Relaxed point defects in STeMg2 (I-42d)

Each is one defect in a periodic cell, named by the atoms that it adds and removes. Nearby atoms may have rearranged, and its site needn't be the most stable one. Unless it was free, the lattice is the bulk crystal's, which may come from another functional.

P in place of one S atom (Mg24PS11Te12, charge +1), relaxed in r2SCAN:
48
Lattice="3.0371 -9.1113 -6.0009 3.0371 9.1113 -6.0009 9.1113 -3.0371 6.0009" pbc="T T T"
S 6.094 2.978 -9.003
S 5.999 -3.093 -8.854
Te 9.166 0.069 -8.733
Mg 4.568 1.752 -7.494
Mg 4.535 -4.4 -7.406
Mg 7.573 -1.83 -7.432
S 3.044 -3.074 -5.971
Te 12.344 -0.249 -5.953
Te 6.09 0.003 -5.994
S 9.185 2.963 -5.99
Te 6.125 -6.094 -5.904
S 9.107 -3.063 -5.943
Te 5.285 6.896 -5.889
P 3.391 8.725 -5.873
Mg 4.326 -1.526 -4.561
Mg 10.367 -1.551 -4.462
Mg 7.84 1.517 -4.492
Mg 4.142 4.665 -4.506
Mg 4.404 -7.692 -4.428
Mg 13.874 -4.668 -4.399
Mg 7.891 -4.554 -4.405
S 3.15 0.152 -3.202
Te 6.057 3.178 -3.141
Te 12.143 -3.059 -2.954
S 9.094 0.003 -3.01
S 9.142 -6.107 -2.919
Te 6.026 -3.014 -2.911
Mg 1.323 -1.005 -2.19
Mg 4.938 -5.247 -1.842
Mg 10.598 1.314 -1.554
Mg 4.579 1.361 -1.559
Mg 10.659 -4.832 -1.456
Mg 7.6 -1.213 -1.461
Mg 7.56 4.844 -1.505
Mg 7.83 -7.429 -1.309
S 12.187 0.111 -0.111
Te 9.125 -3.006 -0.002
S 6.035 0.048 -0.025
Te 9.06 3.026 -0.013
Mg 10.952 -1.401 1.346
Mg 7.263 -4.487 1.41
Mg 10.954 -7.659 1.484
Mg 4.687 -1.305 1.528
Mg 7.321 1.498 1.53
Te 9.029 -6.131 2.779
S 5.958 -3.012 2.879
Te 9.142 -0.079 2.991
Mg 7.659 -1.983 4.368

P in place of one S atom (Mg24PS11Te12, charge +3), loosely relaxed in r2SCAN:
48
Lattice="3.0371 -9.1113 -6.0009 3.0371 9.1113 -6.0009 9.1113 -3.0371 6.0009" pbc="T T T"
P 6.077 -0.133 -11.84
Te 8.957 -0.743 -9.438
S 5.782 -3.178 -8.871
Mg 4.629 1.733 -7.493
Mg 4.432 -4.546 -7.381
Mg 7.432 -2.108 -7.43
Te 6.188 -0.055 -6.087
S 3.027 -3.121 -5.974
Te 6.15 -6.17 -5.927
S 9.093 -3.103 -5.938
S 9.274 2.918 -5.943
Te 4.841 7.2 -5.926
Te 12.266 -0.128 -5.812
Mg 4.332 -1.532 -4.618
Mg 7.808 1.495 -4.505
Mg 3.986 4.658 -4.493
Mg 4.371 -7.625 -4.435
Mg 7.87 -4.596 -4.409
Mg 10.278 -1.56 -4.434
Mg 13.7 -4.622 -4.321
S 3.215 0.208 -3.273
Te 6.038 3.25 -3.262
S 9.159 -6.193 -2.982
S 9.123 0.071 -3.012
S 9.113 5.92 -3.018
S 3.18 -6.116 -2.901
Te 6.055 -2.986 -2.939
Te 12.047 -3.002 -2.878
Mg 4.982 -5.104 -1.69
Mg 4.647 1.39 -1.652
Mg 10.646 1.365 -1.592
Mg 10.474 -11.047 -1.454
Mg 10.654 -4.887 -1.467
Mg 7.697 -1.244 -1.508
Mg 7.498 4.77 -1.487
Mg 7.982 -7.299 -1.218
S 12.218 0.129 -0.189
S 6.148 0.07 -0.117
Te 9.102 -3.107 0.015
Te 9.084 3.022 -0.041
Mg 11.028 -1.453 1.167
Mg 7.417 1.489 1.457
Mg 11.046 -7.59 1.649
Mg 7.458 -4.655 1.585
Mg 5.36 -1.4 1.569
Te 9.109 -0.302 2.977
Te 9.436 -5.897 3.227
Mg 10.197 -3.105 3.765

P in place of one S atom (Mg24PS11Te12, charge +2, atomic moments summing to 0.6 μB), relaxed in r2SCAN:
48
Lattice="3.0371 -9.1113 -6.0009 3.0371 9.1113 -6.0009 9.1113 -3.0371 6.0009" pbc="T T T"
S 6.163 2.985 -8.952
S 5.931 -3.108 -8.862
Te 9.142 -0.121 -8.852
Mg 4.609 1.726 -7.51
Mg 4.524 -4.48 -7.41
Mg 7.533 -1.926 -7.411
Te 4.938 7.043 -6.054
S 3.065 -3.118 -5.987
Te 6.112 -0.028 -6.005
S 9.267 2.905 -5.955
Te 6.154 -6.146 -5.926
S 9.102 -3.096 -5.923
P 3.174 8.878 -5.87
Te 12.299 -0.153 -5.85
Mg 4.331 -1.561 -4.57
Mg 7.832 1.497 -4.496
Mg 4.07 4.677 -4.511
Mg 4.41 -7.671 -4.42
Mg 7.902 -4.614 -4.399
Mg 13.78 -4.646 -4.354
Mg 10.332 -1.565 -4.439
S 3.223 0.202 -3.257
Te 6.061 3.232 -3.212
S 9.012 6.039 -3.097
S 9.107 0.023 -2.997
S 9.155 -6.2 -2.948
Te 12.084 -3.059 -2.9
Te 6.051 -3.038 -2.917
Mg 4.972 -5.21 -1.739
Mg 10.619 1.343 -1.585
Mg 4.648 1.383 -1.613
Mg 10.643 -4.913 -1.458
Mg 7.652 -1.265 -1.47
Mg 7.531 4.81 -1.485
Mg 7.785 -7.519 -1.399
S 12.226 0.138 -0.181
S 6.079 0.022 -0.07
Te 9.142 -3.082 0.024
Te 9.068 3.003 -0.016
Mg 11.04 -1.423 1.214
Mg 7.333 -4.559 1.493
Mg 4.879 -1.334 1.532
Mg 7.372 1.438 1.507
Mg 11.026 -7.628 1.56
Te 9.299 -5.97 3.045
Te 9.174 -0.241 2.989
Mg 10.235 -3.34 3.727
Mg 7.481 -1.916 4.465

P in place of one S atom (Mg64PS31Te32, charge -1), relaxed in r2SCAN:
128
Lattice="0 -12.1484 -12.0017 -12.1484 0 -12.0017 12.1484 0 -12.0017" pbc="T T T"
S 0.009 -9.098 -32.977
Mg -1.519 -10.374 -31.524
S -3.033 -9.114 -30.004
S 3.045 -9.115 -29.998
Mg -4.292 -10.628 -28.507
Mg 1.783 -10.635 -28.507
Mg -1.781 -7.593 -28.507
Te -6.072 -9.114 -26.999
Te 0.002 -9.112 -26.999
S -3.036 -6.079 -27.006
Mg -7.621 -10.898 -25.497
Mg -1.519 -10.895 -25.503
Mg 4.566 -10.899 -25.504
Mg -4.554 -7.327 -25.505
Mg 1.516 -7.318 -25.501
Mg -1.521 -4.802 -25.503
Te -9.087 -9.095 -23.982
Te -3.036 -9.114 -23.997
Te 3.038 -9.113 -24.007
S -6.074 -6.078 -24.005
S -0.001 -6.07 -24
S 6.078 -6.079 -23.997
Te -3.059 -3.062 -23.985
P 0.002 -0.007 -23.997
Mg -10.928 -10.663 -22.521
Mg -4.831 -10.635 -22.505
Mg 1.258 -10.629 -22.503
Mg 7.35 -10.631 -22.502
Mg -7.32 -7.593 -22.503
Mg -1.251 -7.586 -22.5
Mg 4.826 -7.596 -22.5
Mg -4.826 -4.562 -22.504
Mg 1.254 -4.527 -22.51
Mg -1.217 -1.499 -22.521
Te -9.083 -12.145 -20.981
S -6.066 -9.111 -20.996
S 0.001 -9.113 -21.002
S 6.074 -9.114 -20.998
Te -9.107 -6.074 -20.995
Te -3.038 -6.081 -20.995
Te 3.036 -6.078 -21.008
S -0.005 -3.061 -20.976
S -6.078 -3.043 -20.996
S 6.079 -3.043 -20.999
Te -3.06 -0.015 -20.982
Mg -7.584 -10.375 -19.498
Mg -1.517 -10.37 -19.498
Mg 4.558 -10.367 -19.499
Mg -10.627 -7.864 -19.497
Mg -4.551 -7.861 -19.499
Mg 1.523 -7.856 -19.5
Mg 7.599 -7.859 -19.505
Mg -7.593 -4.294 -19.5
Mg -1.517 -4.294 -19.496
Mg 4.553 -4.295 -19.506
Mg -4.56 -1.782 -19.496
Mg 1.522 -1.785 -19.522
S -3.036 -9.113 -18.003
S 3.037 -9.115 -18.001
Te -12.146 -6.082 -18.006
Te -6.072 -6.077 -17.999
Te 0.002 -6.074 -18.004
Te 6.075 -6.077 -18.003
S -9.109 -3.042 -18.004
S -3.04 -3.042 -17.995
S 3.035 -3.044 -18.001
S 9.113 -3.041 -18.001
Te 0.002 -0.004 -18.001
Te 6.08 -0.007 -17.995
Mg -4.287 -10.637 -16.503
Mg 1.78 -10.63 -16.482
Mg -7.853 -7.598 -16.5
Mg -1.776 -7.593 -16.501
Mg 4.293 -7.598 -16.5
Mg -10.366 -4.565 -16.504
Mg -4.289 -4.559 -16.498
Mg 1.784 -4.563 -16.502
Mg 7.857 -4.556 -16.499
Mg -7.859 -1.518 -16.504
Mg -1.779 -1.521 -16.505
Mg 4.294 -1.527 -16.506
Te -6.075 -9.114 -15.005
Te -0.009 -9.095 -15.017
S -9.104 -6.083 -15.004
S -3.038 -6.075 -15.002
S 3.038 -6.078 -15.002
Te -12.136 -3.065 -15.019
Te -6.07 -3.041 -15.007
Te 0.001 -3.043 -14.995
Te 6.073 -3.04 -14.996
S -9.092 -0.006 -15.024
S -3.036 -0.002 -15.002
S 3.04 -0.005 -15.001
Mg -1.49 -10.942 -13.479
Mg 1.524 -7.357 -13.499
Mg -4.555 -7.33 -13.495
Mg -7.585 -4.829 -13.497
Mg -1.512 -4.838 -13.496
Mg 4.555 -4.828 -13.502
Mg -4.563 -1.255 -13.504
Mg 1.522 -1.26 -13.501
Mg 7.622 -1.258 -13.495
Mg -10.656 -1.219 -13.48
Te -3.054 -9.097 -12.015
S 0.005 -6.087 -11.995
Te -9.088 -3.062 -12.018
Te -3.036 -3.04 -12.006
Te 3.038 -3.04 -11.994
S -6.079 -0.004 -12.003
S 0.001 -0.003 -12
S 6.081 -0.002 -12.002
Mg -1.249 -7.631 -10.505
Mg -4.82 -4.56 -10.499
Mg 1.254 -4.569 -10.498
Mg -7.345 -1.527 -10.501
Mg -1.255 -1.525 -10.5
Mg 4.833 -1.518 -10.501
Te -3.032 -6.078 -9.006
S 0.001 -3.042 -9
Te -3.038 -0.003 -9.004
Te 3.039 -0.002 -9.003
Mg -1.52 -4.3 -7.498
Mg -4.555 -1.788 -7.497
Mg 1.519 -1.784 -7.496
Te 0 -0.003 -6
Te 6.071 0.001 -5.995
Mg -1.777 -1.526 -4.48
S -3.055 -0.003 -3.023

P in place of one S atom (Mg64PS31Te32, atomic moments summing to 0.5 μB), relaxed in r2SCAN:
128
Lattice="0 -12.1484 -12.0017 -12.1484 0 -12.0017 12.1484 0 -12.0017" pbc="T T T"
S 0.018 -9.092 -32.95
Mg -1.513 -10.368 -31.491
S -3.036 -9.108 -29.999
S 3.051 -9.105 -29.971
Mg -4.287 -10.628 -28.502
Mg 1.784 -10.633 -28.493
Mg -1.784 -7.593 -28.499
Te -0.002 -9.111 -26.996
Te 6.086 -9.122 -26.984
S 3.031 -6.062 -26.984
Mg -7.593 -10.888 -25.507
Mg -1.52 -10.896 -25.499
Mg 4.554 -10.907 -25.498
Mg -4.556 -7.326 -25.505
Mg 1.509 -7.325 -25.496
Mg -1.533 -4.814 -25.501
Te -9.075 -9.1 -23.984
Te -3.042 -9.112 -24.002
Te 3.035 -9.113 -24.006
S -6.072 -6.079 -24
S -0.011 -6.067 -24.004
Te -3.066 -3.06 -23.991
P 0.013 -0.012 -23.876
Mg 7.337 -10.65 -22.507
Mg -4.828 -10.63 -22.502
Mg 1.251 -10.631 -22.506
Mg -7.308 -7.588 -22.488
Mg -1.262 -7.589 -22.506
Mg 4.814 -7.591 -22.506
Mg -4.833 -4.567 -22.494
Mg 1.22 -4.528 -22.507
Mg -10.828 -10.598 -22.418
Mg -1.317 -1.562 -22.423
S -6.066 -9.113 -20.985
S -0.005 -9.109 -21.011
S 6.084 -9.111 -21.024
Te -9.106 -6.078 -20.993
Te -3.042 -6.081 -20.992
Te 3.025 -6.051 -21.033
S -6.079 -3.046 -20.991
S -0.022 -3.072 -20.948
Te -3.078 -0.002 -20.947
Te 3.076 -0.014 -20.94
Mg -7.576 -10.356 -19.47
Mg -1.523 -10.364 -19.512
Mg 4.566 -10.367 -19.524
Mg -4.553 -7.858 -19.489
Mg 7.597 -7.865 -19.509
Mg -10.614 -7.845 -19.465
Mg 1.516 -7.842 -19.527
Mg -7.592 -4.299 -19.494
Mg -1.536 -4.316 -19.461
Mg 4.547 -4.292 -19.509
Mg -4.572 -1.804 -19.472
Mg 1.507 -1.798 -19.484
Te 6.073 -12.141 -17.999
S -3.035 -9.119 -17.997
S 3.051 -9.091 -18.042
Te -6.073 -6.077 -17.982
Te 0.002 -6.093 -17.986
Te 6.072 -6.078 -18.02
Te 12.143 -6.067 -17.991
S -3.052 -3.054 -17.968
S 3.032 -3.055 -17.991
S 9.091 -3.064 -18.044
Te -0.001 -0.004 -17.985
Te 6.075 -0.017 -17.995
Mg 1.799 -10.612 -16.559
Mg -4.3 -10.637 -16.513
Mg -7.848 -7.585 -16.468
Mg -1.785 -7.604 -16.493
Mg 4.296 -7.593 -16.511
Mg -10.362 -4.557 -16.504
Mg -4.3 -4.572 -16.464
Mg 1.782 -4.57 -16.488
Mg 7.851 -4.564 -16.512
Mg -7.847 -1.521 -16.52
Mg -1.786 -1.525 -16.491
Mg 4.284 -1.531 -16.499
S 3.062 -12.113 -15.061
S 9.087 -0.046 -15.052
Te 0.028 -9.117 -15.024
Te 6.077 -9.107 -15.008
S -3.033 -6.096 -14.977
S 3.039 -6.091 -14.997
S 9.107 -6.073 -15.006
Te 6.068 -3.054 -15.005
Te -6.089 -3.035 -14.984
Te 0 -3.046 -14.993
S -3.039 -0.001 -14.997
S 3.036 -0.009 -14.997
Mg -10.679 -1.182 -13.651
Mg -1.481 -10.976 -13.631
Mg -4.534 -7.363 -13.471
Mg 1.535 -7.35 -13.486
Mg -7.621 -4.792 -13.474
Mg -1.508 -4.834 -13.491
Mg 4.555 -4.834 -13.498
Mg -4.557 -1.251 -13.497
Mg 1.518 -1.261 -13.496
Mg 7.588 -1.274 -13.503
Te -2.964 -9.203 -12.018
S -6.078 -6.077 -12.007
S 0.009 -6.093 -11.996
Te -9.196 -2.954 -12.026
Te -3.035 -3.043 -12.005
Te 3.039 -3.045 -11.998
S -6.08 0.001 -12.003
S -0.002 -0.004 -12
S 6.075 -0.013 -12.002
Mg -1.225 -7.631 -10.5
Mg -4.817 -4.564 -10.506
Mg 1.26 -4.568 -10.5
Mg -7.347 -1.511 -10.51
Mg -1.254 -1.525 -10.503
Mg 4.824 -1.529 -10.497
Te -3.031 -6.103 -9.03
S -6.089 -3.046 -9.024
S 0.001 -3.046 -9.007
Te -3.039 -0.003 -9.008
Te 3.037 -0.003 -9.008
Mg -1.52 -4.313 -7.523
Mg -4.571 -1.788 -7.526
Mg 1.521 -1.79 -7.51
S 3.036 -3.039 -6.002
Te -0.002 -0.003 -6.018
Mg -1.805 -1.542 -4.561
Te -0.033 -3.046 -3.04
